Relaxed structures: Pm-3m TiRe(111) on Im-3m W(111)

1 cell of TiRe(111) on 1 of W(111), with [1-10] along [10-1]; the film is strained by +2.0% and +2.0% in the plane and −1.7% along its normal. The learned potential PET-MAD placed the film on the substrate, for up to three pairs of terminations. DFT then relaxed up to 6 Å on each side of the interface, with the rest of the substrate held and the rest of the film rigid, and the same atoms of each slab alone.

The interface (7 Re, 7 Ti and 13 W atoms), relaxed in r2SCAN+rVV10:
27
Lattice="4.4673 0 0 -2.2336 3.8688 0 0 0 36" pbc="T T F"
W -2.229 3.865 6.559
W 2.24 1.286 7.289
W 0.004 2.573 8.077
W -2.23 3.867 9.046
W 2.237 1.288 9.962
W 0.002 2.579 10.872
W 0 0 11.795
W 2.24 1.286 12.712
W 0.007 2.575 13.621
W -2.22 3.861 14.525
W 2.248 1.281 15.448
W 0.023 2.566 16.323
W -2.211 3.855 17.302
Re 2.263 1.272 18.095
Ti 0.029 2.562 19.093
Re -2.202 3.849 19.884
Ti 2.26 1.273 20.816
Re 0.023 2.565 21.679
Ti -2.219 3.859 22.557
Re 2.236 1.287 23.432
Ti 0.002 2.577 24.311
Re -2.231 3.867 25.172
Ti 2.237 1.288 26.047
Re 0.003 2.579 26.971
Ti -2.228 3.868 27.799
Re 2.237 1.284 28.573
Ti 0.005 2.571 29.437

The strained slab of Pm-3m TiRe(111) alone (7 Re and 7 Ti atoms), relaxed in r2SCAN+rVV10:
14
Lattice="4.4673 0 0 -2.2336 3.8688 0 0 0 24" pbc="T T F"
Re 2.221 1.273 6.534
Ti -0.011 2.562 7.161
Re 2.221 3.852 7.72
Ti 2.228 1.269 8.899
Re -0.007 2.56 9.716
Ti 2.232 3.846 10.601
Re 2.222 1.273 11.486
Ti -0.012 2.562 12.365
Re 2.223 3.853 13.226
Ti 2.224 1.274 14.101
Re -0.011 2.564 15.025
Ti 2.225 3.854 15.853
Re 2.223 1.269 16.628
Ti -0.008 2.557 17.491

The interface (7 Re, 7 Ti and 13 W atoms), relaxed in r2SCAN+rVV10:
27
Lattice="4.4673 0 0 -2.2336 3.8688 0 0 0 35.84" pbc="T T F"
W -2.229 3.865 6.552
W 2.24 1.286 7.282
W 0.004 2.573 8.069
W -2.23 3.867 9.039
W 2.237 1.288 9.955
W 0.002 2.579 10.865
W 0 0 11.788
W 2.237 1.287 12.712
W 0.006 2.576 13.605
W -2.226 3.863 14.533
W 2.246 1.281 15.413
W 0.008 2.574 16.383
W -2.225 3.863 17.202
Ti 2.239 1.286 18.212
Re -0.001 2.58 19.006
Ti 4.462 0.002 19.949
Re 2.218 1.298 20.808
Ti -0.021 2.589 21.688
Re 4.438 0.012 22.564
Ti 2.189 1.313 23.425
Re -0.045 2.602 24.304
Ti 4.424 0.024 25.183
Re 2.192 1.315 26.073
Ti -0.042 2.604 26.898
Re 4.421 0.023 28.024
Ti 2.192 1.313 28.631
Re -0.041 2.602 29.277

The strained slab of Pm-3m TiRe(111) alone (7 Re and 7 Ti atoms), relaxed in r2SCAN+rVV10:
14
Lattice="4.4673 0 0 -2.2336 3.8688 0 0 0 24" pbc="T T F"
Ti 2.272 1.251 6.55
Re 0.021 2.551 7.335
Ti -2.215 3.841 8.123
Re 2.241 1.269 8.995
Ti 0.007 2.559 9.886
Re 2.238 3.85 10.75
Ti 2.231 1.275 11.636
Re -0.003 2.564 12.514
Ti 2.232 3.855 13.394
Re 2.233 1.277 14.283
Ti -0.001 2.566 15.108
Re 2.229 3.854 16.235
Ti 2.233 1.275 16.841
Re 0 2.564 17.488
